Relaxed structures: amorphous SiO2/HfO2 with an oxide layer of 75% Mg and 25% U

Each slab has the added oxide between SiO2 below and HfO2 above. Learned potentials melted, quenched and relaxed it. DFT then relaxed only its middle, for up to 12 steps.

A slab (Hf24Mg6O108Si24U2), relaxed in r2SCAN:
164
Lattice="10.5 0 0 0 10.5 0 0 0 29" pbc="T T F"
O 0.076 7.246 5.236
O 2.615 6.814 5.412
O 3.907 4.44 5.816
O 7.717 6.801 5.765
O 5.443 2.107 5.903
O 1.752 9.341 5.878
O 6.523 4.466 5.954
Si 1.427 7.761 5.988
O 3.986 0.092 6.062
O 5.176 6.732 6.054
Si 3.738 6.014 6.245
Si 9.23 7.217 6.165
O 6.92 10.473 6.248
Si 5.208 3.607 6.38
O 9.103 8.836 6.351
Si 6.545 5.991 6.521
Si 5.449 0.635 6.582
Si 2.524 10.424 6.81
O 1.488 1.186 7.035
Si 8.323 10.082 7.019
O 9.348 0.839 7.221
O 10.342 3.313 7.25
O 9.539 5.99 7.209
O 1.266 7.563 7.604
Si 0.108 1.765 7.73
O 3.376 6.123 7.829
O 5.057 3.62 7.996
Si 10.142 4.735 8.03
O 5.37 0.556 8.201
O 6.45 5.825 8.172
O 2.964 9.984 8.328
O 7.96 9.428 8.445
O 1.083 5.178 8.64
Si 2.001 6.512 8.6
Si 5.653 4.68 9.059
Si 4.172 0.146 9.207
O 0.467 1.617 9.303
O 9.16 4.56 9.325
O 5.138 9.302 9.653
Si 6.801 9.388 9.695
O 6.725 3.917 10.001
O 2.333 7.235 9.984
O 4.63 5.333 10.106
O 8.759 2.235 10.383
Si 8.249 3.753 10.421
O 7.154 7.981 10.435
O 3.726 0.874 10.546
O 7.084 0.164 10.636
Si 10.329 2.008 10.734
O 0.498 3.427 11.258
O 9.117 6.655 11.494
Si 2.629 7.578 11.54
Si 4.787 5.544 11.709
Si 7.574 7.151 11.73
O 10.396 0.826 11.836
O 2.837 9.169 11.815
Si 3.728 0.039 11.991
O 8.614 4.24 11.967
O 6.377 6.001 12.09
O 4.011 6.923 12.081
Si 6.676 0.636 12.152
U 10.427 5.233 12.329
O 1.411 6.772 12.275
O 6.465 2.176 12.375
O 4.293 4.295 12.546
O 5.256 10.295 12.478
O 7.991 0.121 13.009
O 2.907 1.06 12.952
Si 9.553 0.474 13.2
O 7.592 7.902 13.162
Mg 5.82 3.499 13.538
O 1.047 4.034 13.776
O 10.246 9.726 13.99
O 9.69 1.84 14.104
O 10.054 6.056 14.104
U 2.527 2.632 14.259
Mg 9.236 7.973 14.408
Hf 6.295 6.893 14.493
O 4.357 2.712 14.741
O 5.685 5.078 14.812
O 1.645 1.285 15.36
O 7.511 2.222 15.511
O 7.938 6.81 15.502
Si 9.128 2.067 15.628
Mg 0.492 4.881 15.597
O 5.353 8.094 15.635
O 5.549 0.405 15.736
Hf 0.653 9.97 15.959
O 2.392 4.038 16.072
Mg 4.48 4.319 16.12
O 9.715 3.476 16.229
O 9.821 8.44 16.307
O 2.247 8.921 16.395
O 9.501 0.766 16.504
Si 6.335 1.594 16.456
O 5.623 2.96 17.041
Hf 5.6 9.375 17.131
Hf 8.511 7.175 17.384
O 6.896 0.721 17.746
O 0.433 5.507 17.675
O 7.389 8.678 17.791
O 7.768 5.339 17.921
O 4.102 0.031 18.003
O 4.205 5.098 17.965
O 0.769 10.251 18.031
Hf 2.192 4.017 18.206
Mg 9.286 9.772 18.158
Hf 9.479 4.051 18.323
Hf 2.563 9.269 18.325
O 4.481 8.038 18.384
O 3.233 2.549 18.679
Hf 6.195 4.124 18.671
O 0.569 2.901 18.762
O 7.961 2.933 18.834
O 9.715 7.851 18.922
Hf 4.016 6.484 19.512
O 2.192 7.674 19.502
Mg 0.619 1.074 19.639
Hf 0.486 6.575 19.632
Hf 4.18 1.174 19.675
Hf 7.378 1.202 19.697
O 9.193 0.297 19.876
O 5.731 2.57 19.856
O 2.288 5.189 19.904
O 9.624 5.1 20.035
O 2.409 0.103 20.062
O 5.673 5.432 20.073
O 5.83 10.464 20.122
O 0.559 1.247 21.744
O 4.05 1.247 21.744
O 7.556 1.242 21.742
O 0.562 6.494 21.725
O 4.045 6.495 21.726
O 7.555 6.489 21.723
O 0.557 3.965 21.937
O 4.057 3.966 21.937
O 7.557 3.96 21.928
O 0.56 9.219 21.927
O 4.056 9.22 21.927
O 7.557 9.215 21.921
Hf 2.307 5.082 22.216
Hf 5.808 5.077 22.211
Hf 9.307 5.076 22.211
Hf 2.307 10.338 22.224
Hf 5.808 10.333 22.219
Hf 9.309 10.332 22.22
Hf 0.557 2.495 23.331
Hf 4.057 2.496 23.331
Hf 7.557 2.493 23.327
Hf 0.559 7.742 23.312
Hf 4.055 7.744 23.312
Hf 7.558 7.741 23.307
O 2.306 1.2 23.707
O 5.807 1.197 23.697
O 9.307 1.195 23.699
O 5.81 3.642 23.75
O 9.304 3.64 23.749
O 2.306 6.45 23.69
O 5.805 6.448 23.677
O 9.308 6.445 23.679
O 2.307 8.892 23.744
O 5.809 8.888 23.739
O 9.306 8.886 23.737
O 2.307 3.645 23.75

A slab (Hf24Mg6O108Si24U2), relaxed in r2SCAN:
164
Lattice="10.5 0 0 0 10.5 0 0 0 29" pbc="T T F"
O 1.272 0.677 5.543
O 3.287 2.171 5.51
O 3.533 9.895 5.455
O 3.229 7.18 5.804
O 9.991 2.781 5.897
O 2.45 4.68 6.021
Si 2.821 0.724 6.057
O 9.232 0.253 6.246
O 5.011 3.895 6.198
Si 0.002 1.269 6.304
O 7.404 2.807 6.354
Si 3.462 3.5 6.417
Si 3.416 8.642 6.485
Si 2.376 6.126 6.715
Si 8.826 3.444 6.825
O 8.62 5.064 6.924
O 0.836 6.633 6.877
Si 6.089 3.212 7.201
O 1.993 8.897 7.281
O 4.726 8.61 7.418
O 7.237 9.408 7.372
Si 8.752 9.887 7.546
O 6.768 6.92 7.618
O 3.221 0.674 7.664
O 9.786 8.64 7.718
Si 0.744 7.982 7.807
O 0.48 1.343 7.864
O 5.498 1.942 8.024
O 3.233 3.182 8.016
Si 7.53 5.58 8.04
Si 6.188 8.374 8.036
O 3.021 6.167 8.23
O 6.457 4.384 8.253
O 9.069 2.975 8.367
Si 3.953 1.817 8.565
O 8.807 0.345 8.865
Si 9.789 1.639 8.924
O 1.052 7.437 9.335
O 7.993 5.897 9.624
O 6.04 8.707 9.606
Si 2.428 6.436 9.683
O 3.791 1.486 10.103
O 10.46 1.801 10.376
O 2.24 5.01 10.388
O 3.255 7.424 10.58
Mg 1.404 8.563 10.954
Si 7.691 6.218 11.223
Si 6.37 8.93 11.173
O 5.805 2.399 11.525
O 7.525 7.841 11.47
O 10.306 9.92 11.503
Si 4.21 1.995 11.591
O 6.729 10.409 11.611
Si 9.968 0.986 11.718
O 8.459 1.654 11.855
O 6.327 5.601 11.913
O 3.209 3.189 11.995
Si 2.34 4.579 11.982
Mg 4.522 6.669 11.963
O 5.003 8.642 12.06
Si 6.92 1.389 12.245
O 8.919 5.684 12.152
O 0.487 7.327 12.216
O 0.771 4.559 12.39
O 2.367 9.322 12.428
O 4.149 0.716 12.578
O 3.098 5.721 12.844
Si 10.429 5.926 12.771
Si 3.854 9.635 12.877
O 0.133 1.325 13.171
Mg 0.512 9.078 13.197
Mg 6.826 4.404 13.55
O 6.676 1.737 13.793
O 0.163 6.035 14.396
O 4.158 9.233 14.377
O 2.614 3.943 14.682
O 8.261 4.684 14.78
Mg 2.392 6.116 14.766
O 8.674 10.233 14.785
O 5.583 3.953 15.037
O 0.689 9.637 14.986
U 10.06 1.065 15.2
O 4.641 6.443 15.26
O 0.074 3.088 15.379
Hf 5.719 1.868 15.64
O 3.756 1.87 15.815
Hf 9.708 4.965 15.901
Si 5.208 5.158 16.07
O 2.518 7.741 16.075
Hf 4.586 8.486 16.176
O 5.839 10.374 16.177
O 7.997 1.65 16.275
U 2.255 3.183 16.322
O 1.207 1.102 16.369
O 6.914 8.085 16.516
O 1.479 5.28 16.6
Hf 7.724 10.006 16.698
Hf 1.441 9.367 16.832
O 6.543 5.5 16.949
O 4.061 4.592 17.173
O 9.833 9.977 17.233
O 9.025 6.531 17.292
O 3.399 9.9 17.296
O 5.828 2.494 17.542
Si 7.377 6.803 17.472
O 9.407 3.73 17.699
O 4.371 7.32 17.814
Hf 2.602 6.332 17.992
Hf 7.813 2.497 18.215
O 1.718 3.042 18.232
O 1.105 7.818 18.206
O 7.822 0.4 18.525
O 1.337 10.478 18.88
O 7.116 7.19 18.976
Hf 3.285 0.065 19.187
Hf 9.848 0.067 19.243
Hf 4.952 3.65 19.19
O 1.156 5.573 19.301
Hf 10.047 6.982 19.267
O 6.854 3.746 19.383
Hf 0.096 3.842 19.375
Mg 5.247 7.264 19.545
O 3.95 1.921 19.728
O 9.41 2.036 19.722
O 3.987 5.412 19.682
O 9.319 8.787 19.841
O 9.231 5.272 19.878
O 3.892 8.884 19.873
O 5.189 0.135 21.465
O 10.441 0.126 21.48
O 5.19 3.632 21.466
O 10.442 3.627 21.482
O 5.191 7.134 21.462
O 10.442 7.129 21.483
O 2.662 0.129 21.661
O 7.914 0.139 21.672
O 2.664 3.632 21.664
O 7.916 3.635 21.671
O 2.662 7.132 21.659
O 7.918 7.137 21.671
Hf 3.781 1.882 21.947
Hf 3.78 5.384 21.946
Hf 3.78 8.882 21.944
Hf 9.033 1.885 21.966
Hf 9.033 5.385 21.967
Hf 9.032 8.888 21.965
Hf 1.2 0.128 23.059
Hf 6.441 0.137 23.054
Hf 1.202 3.629 23.061
Hf 6.442 3.636 23.054
Hf 1.2 7.13 23.061
Hf 6.442 7.137 23.051
O 5.151 1.889 23.422
O 10.41 1.879 23.435
O 5.15 5.389 23.421
O 10.405 5.378 23.439
O 5.15 8.887 23.418
O 10.405 8.886 23.438
O 2.352 1.879 23.479
O 7.593 1.889 23.489
O 2.348 5.383 23.479
O 7.59 5.387 23.483
O 2.349 8.877 23.479
O 7.59 8.888 23.485

A slab (Hf24Mg6O108Si24U2), relaxed in r2SCAN:
164
Lattice="10.5 0 0 0 10.5 0 0 0 29" pbc="T T F"
O 6.418 1.572 5.456
O 6.151 4.342 5.482
O 4.098 6.416 5.457
O 1.29 6.825 5.502
O 8.534 3.008 5.629
O 9.166 7.465 5.602
O 7.341 9.453 5.763
O 0.769 2.7 6.028
Si 6.956 3.012 6.026
O 6.619 6.899 6.034
O 4.811 10.078 6.021
O 10.021 4.987 6.091
Si 5.498 5.743 6.09
Si 6.309 0.128 6.216
Si 10.364 6.546 6.232
Si 2.75 7.057 6.197
Si 7.791 7.989 6.316
Si 9.867 3.431 6.437
O 2.774 8.665 6.427
O 2.642 0.963 6.486
Si 3.431 10.082 6.85
Si 2.055 2.389 6.985
O 3.116 3.634 7.005
O 5.06 5.32 7.596
O 2.64 6.227 7.59
O 6.863 2.955 7.659
O 6.517 0.387 7.801
O 10.346 6.828 7.843
Si 3.524 4.917 7.949
O 8.091 8.083 7.924
O 9.66 3.035 8.012
O 1.585 2.335 8.543
O 3.594 10.123 8.457
Si 6.589 1.735 8.686
Si 9.029 7.041 8.763
O 8.13 5.674 8.937
Si 0.154 2.607 9.214
O 5.081 1.644 9.425
O 3.61 4.787 9.576
Si 4.31 0.214 9.76
O 7.62 1.948 9.881
O 10.074 1.303 10.005
O 9.5 7.78 10.099
O 0.397 3.89 10.151
O 5.462 9.658 10.239
O 6.152 4.488 10.434
Si 7.592 5.269 10.441
Si 8.659 1.148 10.815
O 3.131 0.349 10.872
Si 4.598 4.94 10.871
O 1.216 8.81 11.038
O 8.018 10.163 11.05
O 7.31 6.712 11.093
O 8.791 4.596 11.429
Si 0.001 7.79 11.355
Si 0.001 4.658 11.5
O 0.472 6.218 11.508
Si 6.422 9.987 11.508
O 4.796 6.438 11.555
Si 2.161 9.914 11.842
O 3.904 4.004 12.018
Si 6.195 7.015 12.219
O 5.917 0.751 12.28
O 8.871 1.786 12.275
O 6.451 8.646 12.479
Mg 4.826 2.24 12.574
O 3.164 8.998 12.741
O 1.242 0.321 12.753
O 0.785 4.025 12.752
O 9.79 8.069 12.809
O 6.364 3.528 12.975
Mg 10.122 0.823 13.481
O 6.623 6.387 13.603
Hf 2.638 3.952 13.77
U 7.974 3.26 13.851
Mg 8.023 8.725 13.947
O 3.582 2.307 14.083
O 1.865 6.378 14.2
O 9.318 5.017 14.518
O 9.762 2.455 14.562
U 0.057 6.733 14.583
Hf 3.024 8.733 14.651
O 7.268 1.643 14.756
O 9.32 10.121 14.901
Mg 5.583 5.7 15.048
O 3.89 4.858 15.063
O 8.844 7.391 15.159
O 4.61 7.588 15.156
O 1.014 8.648 15.345
O 6.767 9.272 15.464
O 3.643 10.242 15.456
O 7.058 4.29 15.553
O 1.658 3.723 15.651
Mg 4.108 1.523 15.861
Si 10.494 9.803 16.029
Si 5.757 8.192 16.145
O 0.902 0.631 16.224
Hf 0.167 2.493 16.267
Hf 8.277 5.648 16.356
Hf 7.422 0.49 16.478
O 6.638 6.841 16.492
O 10.34 6.183 16.698
Hf 3.178 4.573 16.93
O 5.765 1.39 17.025
O 9.014 1.471 17.191
O 9.821 9.181 17.343
O 5.057 8.792 17.448
O 3.711 2.796 17.495
O 9.819 3.796 17.474
O 4.702 5.585 17.781
O 1.922 5.366 18.376
O 8.127 5.516 18.35
O 7.38 10.076 18.375
Hf 10.401 5.56 18.708
Hf 5.281 2.291 18.839
O 7.181 2.745 18.947
Hf 9.043 2.333 19.129
Hf 6.313 5.891 19.174
Hf 9.025 9.093 19.195
Hf 5.753 9.153 19.222
O 7.285 7.785 19.397
Mg 3.455 5.882 19.481
O 10.134 7.389 19.618
O 5.045 0.505 19.712
O 9.762 0.467 19.701
O 10.15 3.911 19.824
O 5.077 4.189 19.765
O 4.85 7.311 19.761
O 3.488 2.228 21.39
O 8.738 2.228 21.393
O 3.488 5.73 21.39
O 8.738 5.728 21.392
O 3.489 9.227 21.389
O 8.739 9.226 21.392
O 0.766 2.225 21.592
O 6.017 2.227 21.588
O 0.766 5.724 21.59
O 6.017 5.726 21.587
O 0.767 9.225 21.589
O 6.016 9.227 21.586
Hf 4.906 0.478 21.874
Hf 10.155 0.473 21.877
Hf 4.905 3.977 21.873
Hf 10.154 3.974 21.878
Hf 4.904 7.477 21.872
Hf 10.154 7.474 21.877
Hf 2.242 2.224 22.977
Hf 7.491 2.225 22.977
Hf 2.242 5.724 22.977
Hf 7.491 5.726 22.977
Hf 2.243 9.223 22.976
Hf 7.49 9.226 22.976
O 3.539 0.476 23.346
O 8.787 0.475 23.35
O 3.537 3.976 23.345
O 3.538 7.477 23.348
O 1.097 0.473 23.402
O 6.346 0.477 23.399
O 1.096 3.974 23.405
O 6.346 3.978 23.401
O 8.787 3.977 23.351
O 1.098 7.474 23.402
O 6.346 7.477 23.399
O 8.787 7.477 23.352

A slab (Hf24Mg6O108Si24U2), relaxed in r2SCAN:
164
Lattice="10.5 0 0 0 10.5 0 0 0 29" pbc="T T F"
O 2.559 4.74 5.402
O 4.433 6.752 5.415
O 5.259 4.156 5.471
O 10.474 4.151 5.739
Si 4.066 5.213 5.849
O 2.59 8.597 5.848
O 5.133 9.379 5.911
O 5.955 1.586 5.956
O 7.864 3.404 6.149
O 10.284 9.016 6.126
Si 6.244 3.152 6.336
Si 4.122 8.143 6.254
Si 1.242 4.993 6.353
O 0.971 6.608 6.385
O 7.634 10.082 6.412
Si 6.064 0.06 6.57
Si 1.165 8.214 6.556
Si 9.262 3.897 6.813
Si 8.955 9.348 7.052
O 3.843 5.244 7.448
O 9.126 5.378 7.455
O 8.441 7.936 7.626
O 5.896 3.523 7.882
O 1.379 4.453 7.905
O 4.256 7.725 7.853
O 9.848 2.943 8.028
O 5.434 0.229 8.069
O 1.408 8.662 8.089
O 6.817 6.023 8.229
Si 8.358 6.497 8.305
O 9.446 10.3 8.266
Si 3.867 6.323 8.642
Si 6.134 4.733 8.943
Si 0.545 3.571 9.002
O 1.465 2.236 9.334
O 4.823 5.463 9.644
Si 1.685 8.481 9.625
Si 5.287 0.553 9.717
O 2.71 7.118 9.65
O 9.02 6.471 9.768
O 3.872 1.435 9.936
Si 9.44 9.721 9.852
O 7.162 4.277 10.114
Si 2.313 1.15 10.21
O 0.151 8.633 10.175
O 2.313 9.929 10.201
O 10.462 4.258 10.289
O 8.074 9.107 10.375
O 6.473 1.289 10.483
O 4.976 9.65 10.498
O 9.852 0.536 10.732
Si 10.02 5.741 10.803
Mg 6.418 8.519 10.992
O 0.803 6.43 11.319
O 1.667 1.413 11.706
Si 7.417 4.741 11.651
O 6.507 6.082 11.839
O 8.978 5.296 12.021
Si 0.114 1.02 12.07
Mg 7.471 1.729 12.077
Mg 3.758 9.346 12.07
O 5.178 8.07 12.564
O 9.618 2.106 12.682
O 7.292 3.558 12.661
Mg 1.555 6.518 12.987
Si 5.728 6.701 13.145
O 2.251 8.426 13.074
O 0.258 10.335 13.179
O 4.359 2.889 13.421
Mg 9.707 3.861 13.39
O 3.815 0.231 13.642
O 4.573 5.639 13.663
O 10.377 7.764 13.657
O 6.452 1.071 13.819
Si 0.914 9.017 13.766
Si 4.893 1.442 13.955
O 0.951 4.957 14.026
O 6.912 6.972 14.226
Si 4.554 4.181 14.418
O 8.721 4.831 14.837
U 8.91 6.786 14.93
O 5.967 3.916 15.145
O 1.303 9.373 15.372
O 3.34 4.17 15.524
O 4.66 1.407 15.619
Hf 3.164 10.393 15.636
O 0.476 2.9 15.768
Mg 6.826 1.084 15.918
Hf 1.371 4.723 15.917
O 8.884 8.496 15.851
O 0.352 6.597 16.016
O 4.089 8.857 16.194
O 8.3 2.591 16.259
Hf 7.3 4.367 16.522
O 7.848 6.319 16.695
Si 9.813 2.865 16.895
Hf 0.49 8.316 17.15
O 6.801 10.069 17.257
O 2.87 0.94 17.391
O 10.006 4.446 17.436
O 5.418 4.654 17.45
O 2.62 6.355 17.537
U 4.188 2.868 17.748
O 5.913 1.995 17.764
Hf 7.78 8.305 17.828
O 9.773 9.728 17.773
O 2.352 3.693 17.925
Hf 4.01 7.878 17.935
O 5.938 7.302 18.047
O 9.896 1.94 18.151
O 9.632 7.314 18.29
O 2.041 8.884 18.292
O 7.638 4.387 18.618
Hf 9.362 5.54 19.147
O 4.441 9.441 19.139
Hf 6.162 0.216 19.154
Hf 6.01 5.518 19.233
Hf 2.645 0.087 19.262
Hf 9.424 0.424 19.287
Hf 2.587 5.289 19.265
O 4.313 4.032 19.499
O 7.714 9.378 19.498
O 4.226 1.403 19.653
O 4.123 6.597 19.72
O 0.867 0.868 19.829
O 7.696 1.415 19.791
O 0.782 5.97 19.753
O 7.713 6.587 19.794
O 2.513 0.08 21.406
O 6.012 0.081 21.406
O 9.515 0.081 21.406
O 2.512 5.331 21.404
O 6.013 5.332 21.405
O 9.514 5.331 21.403
O 2.513 2.606 21.598
O 6.013 2.607 21.6
O 9.511 2.607 21.598
O 2.512 7.858 21.596
O 6.013 7.858 21.599
O 9.512 7.857 21.598
Hf 0.761 1.492 21.888
Hf 4.262 1.491 21.889
Hf 7.762 1.492 21.889
Hf 0.762 6.742 21.887
Hf 4.262 6.743 21.887
Hf 7.762 6.743 21.887
Hf 2.513 4.077 22.987
Hf 6.013 4.078 22.988
Hf 9.513 4.078 22.988
Hf 2.513 9.327 22.988
Hf 6.014 9.328 22.989
Hf 9.514 9.328 22.989
O 0.763 0.122 23.363
O 4.263 0.121 23.364
O 7.762 0.12 23.363
O 0.762 2.931 23.411
O 4.263 2.931 23.414
O 7.762 2.93 23.416
O 0.762 5.372 23.361
O 4.262 5.372 23.361
O 7.764 5.371 23.361
O 0.763 8.18 23.412
O 4.262 8.18 23.413
O 7.763 8.179 23.415

A slab (Hf24Mg6O108Si24U2), relaxed in r2SCAN:
164
Lattice="10.5 0 0 0 10.5 0 0 0 29" pbc="T T F"
O 8.712 0.802 5.422
O 0.924 1.578 5.536
O 3.571 0.845 5.589
O 3.072 6.178 5.577
O 9.361 3.34 5.664
O 2.744 3.464 5.677
O 6.132 10.405 5.82
O 8.337 8.736 5.863
Si 9.87 1.815 6.001
O 0.664 5.128 5.985
O 4.128 8.732 6.047
Si 2.43 1.911 6.106
O 8.807 6.131 6.073
Si 2.249 4.91 6.226
Si 7.721 10.218 6.165
Si 4.583 10.281 6.347
Si 9.651 4.77 6.407
Si 3.612 7.319 6.634
Si 8.448 7.494 6.903
O 4.711 6.505 7.512
O 9.931 1.533 7.605
O 7.008 7.413 7.597
O 2.352 7.602 7.643
O 2.51 1.845 7.733
O 7.852 10.403 7.778
O 4.439 0.126 7.949
O 2.392 4.998 7.851
O 9.295 4.494 7.98
O 9.434 7.773 8.181
O 7.606 2.42 8.274
O 6.715 4.896 8.362
Si 6.062 6.389 8.372
Si 8.604 1.15 8.459
Si 7.96 3.932 8.732
Si 2.115 6.365 8.682
Si 3.667 1.329 8.751
O 0.572 6.034 9.046
O 4.771 2.489 9.127
Si 10.026 7.148 9.516
O 9.152 0.681 9.907
O 5.809 6.886 9.889
O 2.929 0.675 9.995
O 2.714 6.725 10.162
O 8.228 4.034 10.332
O 8.856 6.577 10.431
O 0.467 8.135 10.407
Si 4.692 3.136 10.664
O 5.063 4.662 10.808
Si 1.825 7.675 11.157
O 3.139 3.085 11.252
Si 8.386 5.327 11.341
Si 5.561 6.146 11.334
Si 3.146 0.055 11.435
O 7.256 10.25 11.402
Si 8.825 0.317 11.474
O 5.704 2.161 11.534
O 2.652 9.048 11.452
O 4.681 10.315 11.869
Si 6.075 0.642 12.037
O 7.005 5.788 12.015
O 8.683 1.651 12.291
O 9.888 9.821 12.261
O 4.675 6.951 12.361
O 2.352 0.987 12.498
O 9.438 4.894 12.469
Si 2.652 2.583 12.722
Mg 9.752 3.033 12.733
O 1.694 7.267 12.721
Mg 3.502 8.127 13.226
O 1.245 3.123 13.413
O 6.278 0.72 13.646
O 3.799 2.881 13.759
O 9.793 7.349 13.756
U 0.373 8.846 13.984
Mg 9.708 5.434 14.334
O 2.297 9.528 14.333
Hf 5.49 2.347 14.653
O 9.609 3.212 14.683
O 9.122 10.274 14.912
O 6.513 3.874 14.958
Si 0.693 3.216 15.052
O 7.982 7.836 15.419
U 7.335 9.894 15.362
O 0.888 4.706 15.667
O 5.641 9.157 15.745
Mg 2.69 0.515 15.814
O 1.212 1.97 15.948
O 0.534 8.391 15.918
Mg 8.085 3.375 16.025
O 6.936 1.443 16.115
O 4.344 1.57 16.116
O 8.856 5.388 16.141
Si 8.271 6.827 16.606
O 6.929 6.7 17.521
O 7.46 9.691 17.459
O 1.945 10.378 17.542
O 9.543 3.162 17.574
O 6.928 3.587 17.702
Hf 0.128 5.14 17.668
O 9.427 7.184 17.72
Hf 5.621 1.781 17.785
O 4.438 3.5 17.887
O 4.483 6.912 17.884
O 9.896 10.463 17.863
Hf 0.491 8.698 18.044
O 4.8 10.35 18.025
Hf 0.487 1.674 18.053
Hf 5.782 8.577 18.112
O 1.453 6.609 18.189
O 1.462 3.767 18.336
Hf 5.672 5.135 18.268
O 7.201 1.475 19.137
Hf 8.282 3.35 19.279
Hf 3.085 7.021 19.329
Hf 8.375 10.256 19.28
Hf 3.175 10.394 19.264
Hf 3.097 3.275 19.363
O 1.936 1.55 19.459
O 9.623 5.045 19.51
Mg 8.245 6.855 19.512
O 1.953 8.738 19.457
O 7.097 8.604 19.591
O 4.434 1.687 19.718
O 6.955 5.09 19.71
O 9.698 1.725 19.762
O 4.078 5.16 19.758
O 4.409 8.607 19.777
O 9.778 8.728 19.76
O 3.248 3.385 21.421
O 8.503 3.404 21.421
O 3.254 6.875 21.427
O 8.506 6.903 21.419
O 3.248 10.398 21.43
O 8.5 10.392 21.429
O 0.525 3.397 21.622
O 5.777 3.394 21.608
O 0.533 6.897 21.619
O 5.779 6.891 21.61
O 0.526 10.394 21.635
O 5.772 10.396 21.624
Hf 4.656 1.646 21.911
Hf 9.914 1.647 21.913
Hf 4.657 5.141 21.905
Hf 9.913 5.149 21.906
Hf 4.665 8.64 21.908
Hf 9.913 8.644 21.918
Hf 1.997 3.393 23.01
Hf 7.242 3.399 23.001
Hf 1.996 6.889 23.012
Hf 7.247 6.894 23.001
Hf 1.998 10.393 23.018
Hf 7.245 10.396 23.009
O 0.846 1.647 23.443
O 3.287 1.646 23.387
O 6.094 1.652 23.434
O 8.533 1.653 23.375
O 0.844 5.147 23.439
O 3.287 5.132 23.381
O 6.092 5.145 23.43
O 8.534 5.153 23.372
O 0.848 8.639 23.448
O 3.289 8.636 23.375
O 6.098 8.642 23.433
O 8.537 8.645 23.384

A slab (Hf24Mg6O108Si24U2), relaxed in r2SCAN:
164
Lattice="10.5 0 0 0 10.5 0 0 0 29" pbc="T T F"
O 4.519 5.859 5.363
O 6.736 7.377 5.502
O 4.384 8.617 5.465
O 4.951 3.143 5.698
O 8.844 5.83 5.841
O 5.227 0.574 5.9
Si 5.155 7.275 5.886
O 8.979 3.137 6.04
O 2.621 10.382 6.152
O 0.638 4.596 6.297
Si 4.517 4.554 6.354
Si 8.043 7.101 6.437
Si 4.161 9.939 6.372
O 8.569 0.456 6.546
O 9.036 8.365 6.499
O 1.422 2.11 6.607
Si 9.541 4.578 6.556
Si 5.426 1.963 6.715
O 3.075 4.313 7.048
Si 8.461 1.982 7.061
Si 1.598 0.597 7.188
Si 1.624 3.633 7.162
O 6.899 2.22 7.28
Si 9.264 9.726 7.336
O 0.322 10.137 7.38
O 5.689 4.797 7.461
O 5.017 7.252 7.513
O 7.51 6.721 7.935
O 4.37 9.854 8.011
O 4.508 1.939 8.069
O 9.303 4.631 8.19
Si 6.006 6.187 8.234
O 9.339 2.092 8.443
O 2.257 0.732 8.666
O 1.1 3.578 8.714
O 8.564 9.489 8.803
Si 3.866 0.668 8.852
Si 10.008 3.449 9.075
O 5.797 6.017 9.815
Si 8.023 9.356 10.315
O 4.23 0.683 10.408
O 7.02 0.119 10.628
O 9.788 3.667 10.633
O 7.167 8.022 10.576
Si 6.665 6.566 11.085
O 3.464 3.011 11.502
O 9.11 9.602 11.485
O 7.815 5.661 11.635
Si 3.937 1.499 11.776
O 3.019 5.665 11.908
O 7.95 2.463 12.139
Si 9.491 3.051 12.068
O 10.473 1.756 12.249
O 5.492 6.72 12.313
Mg 3.557 7.435 12.301
Si 3.24 4.255 12.541
O 2.001 8.588 12.493
Mg 0.072 8.794 12.476
U 7.321 0.578 12.622
O 2.805 0.71 12.61
O 5.288 1.555 12.692
O 6.765 9.442 13.206
O 9.752 4.039 13.32
Mg 8.624 5.724 13.342
O 4.817 4.287 13.374
O 4.232 9.087 13.36
Si 2.688 9.783 13.403
O 9.793 7.42 13.551
Si 10.497 1.093 13.721
O 2.18 3.831 13.664
Si 5.412 5.802 13.703
O 0.782 10.187 13.842
O 8.931 0.888 14.134
O 6.862 5.822 14.338
Mg 5.605 2.689 14.364
O 4.161 6.431 14.604
O 1.434 6.257 14.698
O 0.757 2.008 14.822
O 6.353 0.853 14.934
Hf 0.645 4.125 14.968
Si 10.462 7.012 14.961
Hf 5.235 9.707 15.083
O 2.975 10.119 15.059
O 9.554 5.697 15.328
Si 2.857 6.164 15.603
O 6.558 8.485 15.817
Mg 7.606 6.732 15.906
O 6.42 3.365 15.967
Hf 1.395 0.426 16.126
Mg 8.254 0.936 16.071
O 0.023 8.082 16.11
O 2.651 4.631 16.16
O 10.049 0.163 16.43
O 2.737 7.353 16.632
O 0.043 3.527 16.776
O 6.811 5.524 17.176
O 4.792 9.933 17.199
O 1.946 1.721 17.539
O 8.277 7.602 17.61
O 8.104 2.189 17.655
O 4.761 2.319 17.744
O 8.137 10.116 17.694
O 5.027 7.502 17.82
Hf 9.891 8.991 17.845
O 1.479 9.643 17.799
U 6.576 3.753 17.869
Hf 6.542 8.862 17.944
Hf 2.951 3.547 17.99
Hf 3.302 8.631 18.075
Si 10.436 3.79 18.384
O 4.421 4.761 18.4
O 9.144 4.73 18.626
O 1.371 4.428 18.768
Hf 8.253 1.011 19.258
Hf 4.817 1.084 19.312
Hf 8.388 6.427 19.301
Hf 1.454 0.818 19.361
Hf 5.037 6.323 19.399
O 6.434 10.372 19.397
O 10.081 10.483 19.37
O 10.251 2.502 19.458
O 3.246 10.308 19.454
O 6.698 5.083 19.645
O 9.909 7.759 19.591
O 6.596 2.399 19.733
O 3.325 7.565 19.721
O 6.692 7.697 19.722
O 3.076 2.403 19.78
O 1.392 1.285 21.42
O 4.884 1.283 21.422
O 8.379 1.283 21.422
O 1.389 6.542 21.396
O 4.882 6.537 21.4
O 8.38 6.538 21.396
O 1.389 3.812 21.605
O 4.884 3.81 21.616
O 8.385 3.809 21.611
O 1.391 9.069 21.594
O 4.893 9.066 21.597
O 8.389 9.067 21.595
Hf 3.136 2.694 21.908
Hf 6.634 2.696 21.909
Hf 10.137 2.697 21.903
Hf 3.14 7.949 21.875
Hf 6.639 7.948 21.878
Hf 10.139 7.952 21.874
Hf 1.392 0.028 22.998
Hf 4.891 0.028 23.001
Hf 8.389 0.027 23
Hf 1.388 5.29 22.985
Hf 4.884 5.29 22.992
Hf 8.386 5.29 22.987
O 10.136 6.582 23.346
O 3.138 1.322 23.382
O 6.633 1.324 23.383
O 10.138 1.323 23.373
O 3.133 4.139 23.428
O 6.636 4.142 23.426
O 10.138 4.142 23.421
O 3.134 6.582 23.353
O 6.633 6.582 23.354
O 3.142 9.378 23.412
O 6.643 9.379 23.417
O 10.141 9.379 23.412
